Relaxed structures from a DFT study of interstitial H near the interface of h-BN on monolayer MoS2

They can include metastable forms and reference structures, such as a clean host or a free molecule. Learned potentials proposed many of the starting structures, and made any amorphous part.

A periodic cell (B126HMo26N126S52, net moment 1 μB), relaxed in r2SCAN+rVV10:
331
Lattice="11.4384 0 0 0 19.8119 0 0 0 16.3476" pbc="T T T"
S 2.452 0.364 1.528
S 10.81 1.125 1.524
S 7.731 1.882 1.521
S 4.649 2.644 1.521
S 1.571 3.407 1.52
S 9.932 4.168 1.519
S 6.851 4.928 1.519
S 3.769 5.689 1.519
S 0.692 6.451 1.519
S 9.053 7.213 1.52
S 5.972 7.972 1.521
S 2.892 8.731 1.523
S 11.251 9.496 1.526
S 8.169 10.256 1.526
S 5.093 11.016 1.53
S 2.016 11.771 1.53
S 10.361 12.539 1.53
S 7.29 13.306 1.534
S 4.221 14.066 1.533
S 9.477 15.599 1.533
S 6.407 16.361 1.532
S 3.338 17.134 1.532
S 0.25 17.898 1.531
S 8.61 18.648 1.529
S 5.533 19.412 1.526
S 1.131 14.835 1.591
Mo 9.049 0.618 3.078
Mo 5.973 1.38 3.077
Mo 2.891 2.143 3.078
Mo 11.251 2.903 3.076
Mo 8.171 3.66 3.075
Mo 5.091 4.422 3.075
Mo 2.011 5.183 3.075
Mo 10.373 5.944 3.074
Mo 7.293 6.703 3.075
Mo 4.213 7.462 3.076
Mo 1.132 8.222 3.077
Mo 9.492 8.985 3.077
Mo 6.411 9.744 3.079
Mo 3.334 10.5 3.083
Mo 0.252 11.27 3.084
Mo 8.607 12.028 3.085
Mo 5.537 12.793 3.087
Mo 2.495 13.518 3.098
Mo 10.751 14.308 3.098
Mo 7.722 15.092 3.087
Mo 4.651 15.854 3.087
Mo 1.587 16.676 3.098
Mo 9.927 17.381 3.086
Mo 6.852 18.144 3.081
Mo 3.778 18.912 3.085
Mo 0.69 19.676 3.084
S 2.453 0.373 4.635
S 10.807 1.133 4.633
S 7.731 1.886 4.632
S 4.65 2.648 4.631
S 1.57 3.41 4.631
S 9.931 4.169 4.63
S 6.851 4.928 4.63
S 3.769 5.688 4.63
S 0.692 6.449 4.631
S 9.053 7.21 4.631
S 5.972 7.968 4.631
S 2.892 8.722 4.633
S 11.25 9.488 4.632
S 8.168 10.248 4.634
S 5.096 11.008 4.635
S 2.016 11.751 4.644
S 10.354 12.521 4.645
S 7.291 13.303 4.638
S 4.238 14.066 4.645
S 1.131 14.834 4.558
S 9.464 15.609 4.645
S 6.407 16.367 4.636
S 3.354 17.145 4.645
S 0.24 17.916 4.645
S 8.607 18.655 4.634
S 5.538 19.419 4.635
H 1.135 14.829 5.954
B 2.232 7.272 7.945
B 11.218 7.744 7.946
N 1.142 8.216 7.928
B 1.415 9.63 7.945
N 1.141 14.82 7.909
B 7.949 17.179 7.948
B 5.499 17.652 7.95
N 6.861 18.122 7.934
B 4.683 0.2 7.962
N 8.495 0.198 7.958
B 2.232 0.671 7.957
N 6.045 0.67 7.971
N 3.594 1.141 7.966
B 11.218 1.143 7.959
N 1.142 1.613 7.95
B 8.767 1.615 7.988
B 6.318 2.086 8.011
N 10.129 2.086 7.979
B 3.867 2.557 7.987
N 7.679 2.557 8.028
B 1.415 3.029 7.957
N 5.228 3.028 8.028
N 2.777 3.499 7.975
B 10.401 3.501 7.989
N 0.325 3.972 7.963
B 7.951 3.972 8.047
B 5.501 4.443 8.045
N 9.312 4.444 8.028
B 3.05 4.914 7.982
B 0.597 5.386 7.957
N 4.411 5.385 8.023
N 1.96 5.857 7.952
B 9.584 5.858 8.008
B 7.133 6.328 8.045
N 10.945 6.33 7.965
B 4.683 6.799 8.006
N 8.494 6.801 8.025
N 6.044 7.271 8.026
N 3.594 7.743 7.964
B 8.767 8.214 7.985
B 6.316 8.685 7.988
N 10.129 8.688 7.955
B 3.866 9.157 7.958
N 7.677 9.158 7.978
N 5.227 9.63 7.965
N 2.776 10.103 7.954
B 10.401 10.101 7.957
N 0.325 10.576 7.96
B 7.949 10.572 7.96
B 5.5 11.044 7.959
N 9.312 11.046 7.965
B 3.05 11.515 7.979
N 6.861 11.517 7.953
B 0.597 11.987 7.99
N 4.41 11.99 7.975
N 1.959 12.462 8.001
B 9.581 12.459 7.983
B 7.132 12.931 7.961
N 10.946 12.933 8.004
B 4.684 13.403 7.984
N 8.495 13.404 7.975
B 2.24 13.868 7.992
N 6.043 13.876 7.968
N 3.592 14.348 8.005
B 11.206 14.344 7.992
B 8.764 14.818 7.98
B 6.315 15.291 7.961
N 10.129 15.291 8.001
B 3.866 15.764 7.993
N 7.677 15.762 7.957
B 1.415 16.248 7.992
N 5.225 16.235 7.965
N 2.774 16.707 8.002
B 10.399 16.708 7.989
N 0.324 17.178 8.002
N 9.312 17.649 7.961
B 3.049 18.126 7.98
B 0.597 18.598 7.98
N 4.409 18.594 7.958
N 1.958 19.066 7.972
B 9.584 19.067 7.958
B 7.133 19.539 7.951
N 10.946 19.538 7.964
N 6.862 4.914 8.07
B 0.325 10.574 11.249
N 3.049 11.518 11.246
N 0.598 11.99 11.242
B 4.411 11.99 11.25
B 1.96 12.461 11.242
N 9.585 12.462 11.247
B 10.947 12.933 11.242
N 4.683 13.405 11.247
N 2.232 13.877 11.233
B 3.594 14.349 11.243
N 11.219 14.349 11.234
B 1.143 14.821 11.239
N 8.768 14.821 11.247
B 10.129 15.293 11.243
N 3.866 15.764 11.243
N 1.415 16.236 11.234
B 2.777 16.708 11.243
N 10.402 16.708 11.243
B 0.325 17.18 11.243
N 3.049 18.123 11.247
N 0.598 18.594 11.246
B 1.959 19.067 11.25
N 4.683 0.198 11.254
B 8.495 0.198 11.255
N 2.232 0.669 11.252
B 6.044 0.67 11.256
B 3.593 1.141 11.254
N 11.219 1.141 11.253
B 1.142 1.613 11.254
N 8.768 1.612 11.255
N 6.317 2.084 11.255
B 10.13 2.084 11.255
N 3.865 2.556 11.254
B 7.678 2.556 11.255
N 1.414 3.027 11.254
B 5.227 3.028 11.255
B 2.776 3.5 11.254
N 10.402 3.499 11.254
B 0.325 3.971 11.254
N 7.951 3.971 11.254
N 5.499 4.443 11.254
B 9.312 4.443 11.254
N 3.048 4.915 11.254
B 6.861 4.915 11.254
N 0.597 5.386 11.253
B 4.41 5.386 11.254
B 1.959 5.858 11.254
N 9.585 5.858 11.254
N 7.134 6.33 11.254
B 10.946 6.329 11.254
N 4.682 6.802 11.254
B 8.495 6.801 11.254
N 2.231 7.273 11.253
B 6.044 7.273 11.255
B 3.593 7.744 11.254
N 11.219 7.745 11.253
B 1.142 8.216 11.253
N 8.768 8.217 11.254
N 6.317 8.689 11.255
B 10.129 8.688 11.254
N 3.866 9.16 11.253
B 7.678 9.16 11.255
N 1.415 9.632 11.25
B 5.228 9.631 11.254
B 2.776 10.103 11.251
N 10.402 10.104 11.251
N 7.951 10.575 11.254
N 5.5 11.047 11.252
B 9.312 11.046 11.252
B 6.862 11.518 11.254
N 7.134 12.934 11.252
B 8.495 13.405 11.25
B 6.045 13.877 11.252
N 6.317 15.293 11.252
B 7.679 15.764 11.252
B 5.228 16.236 11.251
N 7.951 17.179 11.253
N 5.5 17.651 11.253
B 9.312 17.652 11.251
B 6.862 18.123 11.255
B 4.411 18.595 11.253
N 9.585 19.066 11.252
N 7.134 19.538 11.256
B 10.947 19.538 11.252
N 6.861 4.915 14.435
N 1.142 14.821 14.445
N 6.045 0.671 14.542
N 3.594 1.142 14.544
B 8.767 1.615 14.522
B 6.317 2.086 14.499
N 10.129 2.086 14.53
B 3.867 2.557 14.52
N 7.679 2.557 14.48
B 1.415 3.029 14.55
N 5.228 3.028 14.479
N 2.777 3.5 14.531
B 10.401 3.501 14.518
N 0.325 3.972 14.542
B 7.95 3.972 14.459
B 5.501 4.443 14.461
N 9.312 4.444 14.477
B 3.05 4.915 14.524
B 0.597 5.387 14.549
N 4.411 5.386 14.482
B 9.584 5.858 14.498
B 7.133 6.329 14.46
N 10.945 6.33 14.54
B 4.683 6.801 14.501
N 8.494 6.801 14.481
N 6.044 7.272 14.48
N 3.594 7.744 14.543
B 8.767 8.216 14.523
B 6.316 8.687 14.521
N 7.678 9.159 14.532
N 5.227 9.631 14.545
B 10.402 10.104 14.549
N 0.326 10.577 14.541
N 9.313 11.047 14.544
B 3.048 11.52 14.522
B 0.598 11.991 14.5
N 4.41 11.992 14.531
N 1.959 12.463 14.482
B 9.586 12.462 14.522
N 10.947 12.934 14.482
B 4.682 13.406 14.52
N 8.496 13.406 14.534
B 2.231 13.878 14.465
N 6.044 13.878 14.545
N 3.592 14.35 14.481
B 11.219 14.349 14.468
B 8.769 14.821 14.527
N 10.13 15.292 14.487
B 3.864 15.764 14.502
B 1.414 16.236 14.468
N 5.226 16.236 14.544
N 2.775 16.707 14.485
B 10.402 16.707 14.504
N 0.325 17.179 14.484
N 9.313 17.65 14.546
B 3.048 18.122 14.525
B 0.597 18.594 14.523
N 1.959 19.066 14.533
N 10.946 19.538 14.545
B 4.683 0.199 14.55
N 8.496 0.199 14.554
B 2.232 0.669 14.551
B 11.218 1.142 14.55
N 1.142 1.613 14.558
N 1.96 5.858 14.553
B 2.232 7.273 14.562
B 11.218 7.745 14.56
N 1.142 8.217 14.578
N 10.129 8.688 14.552
B 3.866 9.16 14.55
B 1.415 9.632 14.56
N 2.776 10.105 14.552
B 7.951 10.575 14.551
B 5.499 11.047 14.55
N 6.861 11.519 14.558
B 7.134 12.934 14.552
B 6.316 15.293 14.552
N 7.679 15.764 14.556
B 7.951 17.179 14.565
B 5.499 17.651 14.563
N 6.861 18.123 14.581
N 4.409 18.595 14.554
B 9.585 19.066 14.552
B 7.134 19.539 14.562

A periodic cell (B126HMo26N126S52, charge -1), relaxed in r2SCAN+rVV10:
331
Lattice="11.4384 0 0 0 19.8119 0 0 0 16.3476" pbc="T T T"
S 7.915 0.486 1.518
S 4.84 1.248 1.519
S 1.76 2.012 1.519
S 10.116 2.772 1.52
S 7.036 3.53 1.521
S 3.956 4.293 1.522
S 0.877 5.055 1.523
S 9.237 5.814 1.523
S 6.156 6.576 1.524
S 3.075 7.338 1.524
S 11.437 8.099 1.524
S 8.359 8.86 1.525
S 5.277 9.622 1.525
S 2.197 10.381 1.524
S 10.558 11.143 1.524
S 7.478 11.906 1.524
S 4.399 12.665 1.523
S 1.32 13.423 1.519
S 9.673 14.188 1.519
S 6.597 14.954 1.522
S 3.525 15.714 1.517
S 0.438 16.48 1.525
S 8.79 17.246 1.516
S 5.719 18.008 1.518
S 2.645 18.775 1.514
S 10.994 19.541 1.514
Mo 3.081 0.741 3.068
Mo 0 1.504 3.068
Mo 8.356 2.262 3.07
Mo 5.279 3.024 3.071
Mo 2.198 3.786 3.072
Mo 10.558 4.547 3.073
Mo 7.477 5.306 3.074
Mo 4.397 6.069 3.075
Mo 1.317 6.831 3.075
Mo 9.679 7.591 3.075
Mo 6.598 8.353 3.076
Mo 3.518 9.115 3.076
Mo 0.439 9.875 3.075
Mo 8.801 10.637 3.075
Mo 5.719 11.398 3.075
Mo 2.64 12.158 3.073
Mo 10.998 12.922 3.071
Mo 7.917 13.685 3.072
Mo 4.84 14.445 3.071
Mo 1.771 15.199 3.066
Mo 10.101 15.97 3.066
Mo 7.035 16.737 3.068
Mo 3.961 17.499 3.065
Mo 0.884 18.279 3.061
Mo 9.235 19.027 3.065
Mo 6.159 19.789 3.068
S 7.916 0.483 4.617
S 4.84 1.245 4.619
S 1.759 2.009 4.619
S 10.116 2.768 4.62
S 7.037 3.527 4.622
S 3.956 4.29 4.623
S 0.877 5.052 4.624
S 9.238 5.812 4.625
S 6.156 6.574 4.626
S 3.075 7.337 4.626
S 11.437 8.099 4.626
S 8.36 8.861 4.626
S 5.277 9.623 4.626
S 2.197 10.383 4.625
S 10.559 11.146 4.623
S 7.478 11.908 4.623
S 4.399 12.668 4.623
S 1.319 13.426 4.619
S 9.674 14.191 4.619
S 6.597 14.957 4.619
S 3.524 15.718 4.616
S 0.44 16.485 4.587
S 8.79 17.248 4.615
S 5.717 18.009 4.616
S 2.644 18.774 4.613
S 10.995 19.538 4.614
H 0.53 16.649 6.641
N 0.54 16.663 7.719
N 6.259 0.15 7.931
B 6.533 1.569 7.931
B 4.084 2.045 7.949
N 7.896 2.038 7.941
N 5.446 2.511 7.947
N 0.542 3.456 7.946
B 0.815 4.873 7.941
B 1.633 9.112 7.948
N 0.542 10.058 7.934
B 0.816 11.468 7.936
N 11.163 12.418 7.946
B 7.346 19.02 7.944
B 2.451 0.167 7.999
N 3.809 0.625 7.97
B 11.435 0.64 7.998
N 1.358 1.098 7.995
B 8.983 1.099 7.951
N 10.345 1.569 7.973
B 1.632 2.518 7.955
N 2.994 2.984 7.955
B 10.618 2.989 7.95
B 8.168 3.457 7.963
B 5.719 3.929 7.98
N 9.529 3.928 7.963
B 3.268 4.401 7.964
N 7.08 4.398 8.002
N 4.63 4.87 8.003
N 2.178 5.342 7.96
B 9.801 5.344 7.975
B 7.352 5.814 8.032
N 11.163 5.814 7.957
B 4.902 6.285 8.031
N 8.713 6.286 8.025
B 2.451 6.757 7.972
N 3.812 7.226 8.021
B 11.436 7.229 7.955
N 1.36 7.699 7.956
B 8.985 7.699 8.015
N 10.346 8.172 7.978
B 4.085 8.639 8.013
N 7.895 8.642 8.046
N 5.445 9.111 8.046
N 2.995 9.582 7.975
B 10.618 9.584 7.954
B 8.167 10.054 8.002
B 5.717 10.522 8.003
N 9.528 10.529 7.969
B 3.268 10.993 7.962
N 7.077 10.997 7.998
N 4.628 11.468 7.977
N 2.177 11.941 7.953
B 9.799 11.939 7.952
B 7.347 12.408 7.963
B 4.901 12.878 7.959
N 8.71 12.885 7.965
B 2.457 13.345 7.972
N 6.26 13.356 7.955
N 3.81 13.828 7.975
B 11.433 13.821 7.965
N 1.361 14.3 7.987
B 8.97 14.292 7.974
B 6.529 14.767 7.954
N 10.342 14.773 7.991
B 4.091 15.236 7.984
N 7.892 15.243 7.973
B 1.673 15.679 7.959
N 5.442 15.716 7.97
N 2.992 16.187 8.01
B 10.561 16.169 7.961
B 8.151 16.656 7.981
B 5.711 17.13 7.961
N 9.524 17.13 8.006
B 3.268 17.608 7.995
N 7.072 17.603 7.964
B 0.823 18.134 7.972
N 4.62 18.075 7.973
N 2.173 18.552 8.022
B 9.794 18.553 7.99
N 11.162 19.023 8.019
B 4.898 19.495 7.951
N 8.712 19.488 7.963
N 6.263 6.755 8.068
B 6.535 8.169 8.056
N 2.45 0.155 11.233
B 6.262 0.156 11.248
B 3.812 0.628 11.245
N 11.437 0.626 11.233
B 1.36 1.1 11.241
N 8.986 1.098 11.243
N 6.535 1.57 11.248
B 10.347 1.571 11.244
N 4.083 2.041 11.247
B 7.896 2.043 11.249
N 1.632 2.513 11.245
B 2.994 2.986 11.249
N 10.62 2.985 11.247
B 0.543 3.457 11.249
N 8.168 3.456 11.25
N 0.815 11.476 11.248
B 2.177 11.945 11.25
N 9.803 11.947 11.248
B 11.164 12.417 11.246
B 8.713 12.889 11.25
N 2.45 13.363 11.238
B 3.812 13.833 11.246
N 11.437 13.834 11.229
B 1.361 14.304 11.231
N 8.986 14.306 11.238
N 6.535 14.778 11.247
B 10.347 14.776 11.231
N 4.084 15.25 11.237
B 7.896 15.249 11.244
N 1.633 15.721 11.208
B 5.446 15.721 11.246
B 2.997 16.193 11.23
N 10.62 16.193 11.208
B 0.543 16.665 11.223
N 8.169 16.665 11.235
N 5.718 17.137 11.242
B 9.529 17.138 11.229
N 3.267 17.608 11.226
B 7.079 17.609 11.245
N 0.816 18.079 11.207
B 4.63 18.081 11.242
B 2.179 18.553 11.229
N 9.803 18.552 11.225
N 7.352 19.023 11.242
B 11.164 19.026 11.228
N 4.901 19.495 11.242
B 8.713 19.497 11.241
B 5.445 2.514 11.251
N 5.717 3.928 11.251
B 9.53 3.929 11.251
N 3.266 4.4 11.25
B 7.079 4.401 11.252
N 0.815 4.871 11.25
B 4.628 4.872 11.252
B 2.176 5.343 11.252
N 9.802 5.343 11.251
N 7.351 5.815 11.252
B 11.164 5.815 11.252
N 4.9 6.287 11.252
B 8.713 6.287 11.253
N 2.449 6.758 11.252
B 6.261 6.758 11.254
B 3.81 7.23 11.254
N 11.436 7.23 11.252
B 1.359 7.701 11.254
N 8.985 7.702 11.253
N 6.534 8.174 11.253
B 10.347 8.173 11.254
N 4.083 8.645 11.254
B 7.896 8.645 11.255
N 1.632 9.117 11.253
B 5.445 9.116 11.256
B 2.994 9.588 11.255
N 10.619 9.589 11.252
B 0.542 10.059 11.254
N 8.168 10.061 11.254
N 5.717 10.533 11.255
B 9.53 10.531 11.254
N 3.266 11.004 11.252
B 7.079 11.003 11.256
B 4.628 11.475 11.255
N 7.352 12.419 11.252
N 4.901 12.891 11.25
B 6.263 13.362 11.253
N 6.263 6.76 14.434
B 6.535 8.175 14.448
N 0.544 16.666 14.412
B 0.816 18.081 14.43
N 2.177 18.552 14.439
N 11.165 19.023 14.44
B 2.449 0.155 14.491
N 3.81 0.627 14.525
B 11.437 0.627 14.491
N 1.36 1.098 14.496
B 8.986 1.099 14.538
N 10.348 1.57 14.521
B 4.084 2.043 14.546
B 1.633 2.514 14.54
N 5.446 2.515 14.548
N 2.995 2.986 14.541
B 10.62 2.986 14.545
N 0.543 3.458 14.55
B 8.169 3.459 14.534
B 5.719 3.931 14.518
N 9.531 3.93 14.532
B 3.268 4.402 14.533
N 7.08 4.403 14.496
N 4.63 4.874 14.495
N 2.179 5.345 14.538
B 9.802 5.346 14.524
B 7.352 5.818 14.468
N 11.165 5.817 14.541
B 4.902 6.289 14.47
N 8.714 6.289 14.475
B 2.451 6.76 14.528
N 3.813 7.231 14.48
B 11.437 7.232 14.545
N 1.361 7.703 14.545
B 8.985 7.704 14.487
N 10.347 8.175 14.523
B 4.085 8.646 14.492
N 7.896 8.647 14.457
N 5.446 9.118 14.459
N 2.996 9.589 14.53
B 10.619 9.59 14.549
B 8.168 10.061 14.503
B 5.718 10.532 14.502
N 9.53 10.533 14.534
B 3.267 11.004 14.545
N 7.079 11.004 14.506
N 4.629 11.476 14.528
B 9.803 11.948 14.549
B 7.352 12.419 14.543
N 11.165 12.421 14.547
B 4.901 12.891 14.546
N 8.714 12.892 14.54
B 2.45 13.364 14.53
N 6.262 13.364 14.549
B -0.001 13.836 14.51
N 3.811 13.836 14.528
N 1.361 14.309 14.485
B 8.987 14.307 14.526
B 6.535 14.779 14.55
N 10.349 14.78 14.482
B 4.083 15.251 14.515
N 7.898 15.251 14.528
B 1.633 15.723 14.454
N 5.445 15.723 14.531
N 2.994 16.195 14.459
B 10.621 16.194 14.454
B 8.17 16.666 14.516
B 5.717 17.138 14.534
N 9.532 17.137 14.463
B 3.266 17.61 14.472
N 7.08 17.609 14.532
N 4.627 18.081 14.509
B 9.804 18.552 14.476
B 7.352 19.024 14.545
B 4.9 19.496 14.539
N 8.715 19.495 14.517
N 6.262 0.155 14.56
B 6.535 1.572 14.562
N 7.897 2.043 14.552
B 0.816 4.874 14.556
B 1.634 9.118 14.556
N 0.543 10.062 14.568
B 0.816 11.477 14.565
N 2.178 11.949 14.554

A periodic cell (B126HMo26N126S52, charge -1), relaxed in r2SCAN+rVV10:
331
Lattice="11.4384 0 0 0 19.8119 0 0 0 16.3476" pbc="T T T"
S 8.383 0.348 1.515
S 5.304 1.104 1.519
S 2.228 1.867 1.52
S 10.586 2.631 1.52
S 7.505 3.39 1.521
S 4.425 4.149 1.521
S 1.344 4.912 1.523
S 9.704 5.673 1.523
S 6.626 6.433 1.523
S 3.545 7.195 1.524
S 0.464 7.957 1.524
S 8.826 8.718 1.523
S 5.748 9.479 1.524
S 2.666 10.241 1.524
S 11.025 11 1.523
S 7.947 11.762 1.523
S 4.866 12.525 1.524
S 1.788 13.284 1.523
S 10.147 14.041 1.518
S 7.061 14.808 1.519
S 3.986 15.573 1.521
S 0.914 16.334 1.517
S 9.265 17.1 1.525
S 6.179 17.866 1.517
S 3.108 18.628 1.518
S 0.034 19.395 1.515
Mo 3.548 0.595 3.068
Mo 0.47 1.36 3.069
Mo 8.827 2.122 3.069
Mo 5.745 2.881 3.071
Mo 2.667 3.643 3.072
Mo 11.025 4.405 3.073
Mo 7.947 5.166 3.073
Mo 4.866 5.925 3.074
Mo 1.786 6.688 3.075
Mo 10.145 7.45 3.075
Mo 7.069 8.211 3.075
Mo 3.987 8.972 3.075
Mo 0.907 9.734 3.075
Mo 9.266 10.494 3.074
Mo 6.189 11.256 3.074
Mo 3.107 12.017 3.074
Mo 0.029 12.777 3.072
Mo 8.386 13.541 3.07
Mo 5.306 14.304 3.072
Mo 2.229 15.064 3.071
Mo 10.599 15.818 3.065
Mo 7.49 16.589 3.066
Mo 4.425 17.357 3.069
Mo 1.35 18.119 3.066
Mo 9.711 18.899 3.062
Mo 6.624 19.646 3.066
S 8.383 0.346 4.615
S 5.305 1.101 4.618
S 2.228 1.864 4.62
S 10.586 2.628 4.62
S 7.505 3.387 4.621
S 4.426 4.146 4.623
S 1.344 4.91 4.623
S 9.704 5.672 4.624
S 6.627 6.431 4.625
S 3.545 7.194 4.626
S 0.464 7.957 4.626
S 8.826 8.718 4.626
S 5.748 9.48 4.625
S 2.666 10.242 4.626
S 11.025 11.002 4.624
S 7.947 11.765 4.622
S 4.867 12.527 4.623
S 1.788 13.286 4.622
S 10.147 14.045 4.618
S 7.062 14.81 4.618
S 3.986 15.576 4.619
S 0.913 16.337 4.616
S 9.267 17.103 4.587
S 6.179 17.867 4.616
S 3.106 18.628 4.617
S 0.033 19.393 4.615
H 9.373 17.174 6.643
N 9.383 17.179 7.722
N 3.664 0.667 7.931
B 6.388 1.616 7.948
B 3.938 2.087 7.936
N 5.3 2.556 7.946
N 9.385 3.973 7.945
B 9.658 5.391 7.944
B 10.476 9.629 7.942
N 9.385 10.575 7.932
B 9.659 11.985 7.938
B 4.75 19.537 7.941
B 2.302 0.2 7.952
N 6.117 0.194 7.956
B 11.294 0.685 7.995
N 1.214 1.143 7.969
B 8.839 1.157 7.99
N 10.201 1.615 7.988
N 7.75 2.086 7.967
B 1.489 2.562 7.952
N 2.85 3.029 7.955
B 10.476 3.036 7.952
N 0.399 3.501 7.955
B 8.023 3.506 7.951
B 5.572 3.975 7.972
B 3.123 4.446 7.99
N 6.934 4.445 7.972
B 0.673 4.918 7.967
N 4.484 4.916 8.015
N 2.034 5.387 8.01
B 7.206 5.862 7.983
N 11.021 5.859 7.96
B 4.756 6.331 8.041
N 8.568 6.332 7.962
B 2.307 6.802 8.032
N 6.117 6.803 8.034
B 11.294 7.274 7.97
N 1.217 7.743 8.016
B 8.841 7.746 7.957
B 6.389 8.217 8.017
N 10.203 8.216 7.952
N 7.75 8.689 7.979
B 1.489 9.156 8.003
N 5.3 9.159 8.042
N 2.849 9.628 8.034
N 0.399 10.1 7.965
B 8.023 10.101 7.952
B 5.571 10.571 7.995
B 3.121 11.04 7.992
N 6.933 11.046 7.966
B 0.673 11.511 7.956
N 4.482 11.515 7.988
N 2.032 11.986 7.969
B 7.203 12.457 7.952
N 11.021 12.459 7.955
B 4.752 12.926 7.957
N 8.568 12.936 7.952
B 2.306 13.396 7.957
N 6.114 13.402 7.964
N 3.664 13.873 7.953
B 11.3 13.862 7.979
N 1.215 14.345 7.982
B 8.838 14.338 7.974
B 6.375 14.81 7.977
N 10.204 14.818 7.998
B 3.933 15.285 7.956
N 7.747 15.29 7.997
B 1.495 15.753 7.992
N 5.296 15.761 7.974
N 2.846 16.233 7.975
B 10.516 16.196 7.966
N 0.397 16.704 8.017
B 7.966 16.686 7.963
B 5.555 17.174 7.979
B 3.116 17.648 7.963
N 6.928 17.648 8.002
B 0.673 18.125 7.998
N 4.477 18.12 7.961
N 2.025 18.592 7.975
B 9.666 18.652 7.971
B 7.198 19.07 7.982
N 11.016 19.069 8.021
N 8.566 19.54 8.011
N 3.667 7.272 8.07
B 3.939 8.686 8.051
N 2.306 0.198 11.243
B 6.118 0.2 11.242
B 3.668 0.672 11.249
N 11.294 0.67 11.234
B 1.218 1.143 11.246
N 8.842 1.141 11.234
N 6.391 1.613 11.244
B 10.204 1.615 11.242
N 3.94 2.085 11.249
B 7.752 2.087 11.245
N 1.489 2.557 11.248
N 10.476 3.028 11.246
N 8.025 3.5 11.248
N 5.574 3.971 11.25
B 9.386 3.973 11.25
N 9.659 11.991 11.247
N 7.208 12.463 11.247
B 11.021 12.46 11.249
B 8.57 12.932 11.245
N 2.306 13.406 11.25
B 6.119 13.404 11.249
N 11.294 13.878 11.238
B 1.218 14.348 11.245
N 8.843 14.349 11.229
N 6.391 14.821 11.238
B 10.204 14.819 11.231
N 3.941 15.293 11.247
B 7.752 15.291 11.231
N 1.49 15.765 11.237
B 5.302 15.764 11.245
B 2.852 16.236 11.247
N 10.476 16.236 11.209
B 0.402 16.708 11.231
N 8.026 16.708 11.208
N 5.574 17.18 11.236
B 9.387 17.18 11.224
N 3.124 17.652 11.243
B 6.935 17.653 11.23
N 0.672 18.123 11.227
B 4.485 18.124 11.245
B 2.035 18.596 11.243
N 9.66 18.595 11.208
N 7.208 19.067 11.226
B 11.023 19.068 11.229
N 4.757 19.539 11.243
B 8.569 19.541 11.229
B 5.301 2.558 11.25
B 2.851 3.03 11.251
B 0.4 3.501 11.25
N 3.123 4.443 11.251
B 6.935 4.444 11.251
N 0.671 4.915 11.251
B 4.484 4.916 11.252
B 2.033 5.387 11.253
N 9.659 5.386 11.25
N 7.208 5.858 11.251
B 11.02 5.859 11.252
N 4.757 6.33 11.252
B 8.569 6.33 11.252
N 2.305 6.802 11.252
B 6.118 6.802 11.253
B 3.667 7.273 11.253
N 11.293 7.273 11.252
B 1.216 7.745 11.254
N 8.842 7.745 11.252
N 6.391 8.217 11.252
B 10.203 8.216 11.253
N 3.94 8.689 11.253
B 7.752 8.688 11.253
N 1.488 9.16 11.253
B 5.301 9.16 11.254
B 2.85 9.631 11.255
N 10.476 9.632 11.252
B 0.399 10.103 11.254
N 8.025 10.104 11.252
N 5.574 10.576 11.253
B 9.387 10.574 11.253
N 3.123 11.048 11.254
B 6.935 11.046 11.253
N 0.672 11.519 11.252
B 4.484 11.518 11.255
B 2.034 11.99 11.254
N 4.757 12.935 11.252
B 3.668 13.877 11.253
N 3.669 7.274 14.431
B 10.476 16.237 14.445
N 9.387 17.18 14.41
B 9.659 18.595 14.435
N 11.02 19.067 14.443
B 2.305 0.198 14.541
N 6.12 0.197 14.527
B 11.293 0.669 14.498
N 1.216 1.141 14.528
B 8.842 1.141 14.502
B 6.392 1.613 14.543
N 10.204 1.612 14.507
N 7.753 2.084 14.529
B 1.489 2.557 14.546
N 5.303 2.557 14.549
N 2.852 3.03 14.541
B 10.477 3.028 14.545
N 0.4 3.5 14.541
B 8.025 3.501 14.546
B 5.574 3.974 14.525
B 3.124 4.445 14.508
N 6.936 4.445 14.525
B 0.674 4.916 14.531
N 4.486 4.917 14.483
N 2.035 5.388 14.489
B 7.208 5.86 14.515
N 11.023 5.859 14.537
B 4.758 6.332 14.459
N 8.57 6.331 14.536
B 2.308 6.802 14.469
N 6.119 6.803 14.466
B 11.295 7.274 14.531
N 1.218 7.745 14.485
B 8.842 7.746 14.543
B 6.391 8.218 14.484
N 10.205 8.217 14.549
B 3.94 8.688 14.452
N 7.752 8.689 14.522
B 1.49 9.16 14.501
N 5.301 9.161 14.46
N 2.851 9.632 14.469
N 0.401 10.103 14.539
B 8.025 10.104 14.549
B 5.574 10.575 14.508
B 3.123 11.046 14.513
N 6.935 11.047 14.535
B 0.673 11.518 14.549
N 4.484 11.518 14.515
N 2.034 11.99 14.535
B 7.208 12.462 14.547
N 11.022 12.464 14.55
B 4.757 12.933 14.547
N 8.571 12.936 14.539
B 2.306 13.406 14.547
N 6.119 13.406 14.54
B 11.293 13.879 14.521
N 1.216 14.351 14.52
B 8.843 14.35 14.5
B 6.392 14.821 14.524
N 10.205 14.822 14.472
B 3.94 15.293 14.548
N 7.754 15.294 14.476
B 1.488 15.766 14.507
N 5.303 15.765 14.528
N 2.85 16.237 14.527
N 0.399 16.709 14.451
B 8.026 16.708 14.453
B 5.575 17.18 14.519
B 3.123 17.652 14.533
N 6.937 17.651 14.468
B 0.671 18.124 14.47
N 4.485 18.123 14.537
N 2.032 18.595 14.51
B 7.209 19.066 14.486
N 8.57 19.537 14.452
N 3.668 0.67 14.562
B 3.941 2.086 14.559
N 9.387 3.972 14.552
B 9.66 5.388 14.554
B 10.477 9.632 14.56
N 9.387 10.576 14.569
B 9.66 11.991 14.561
N 3.668 13.878 14.551
B 4.758 19.538 14.551
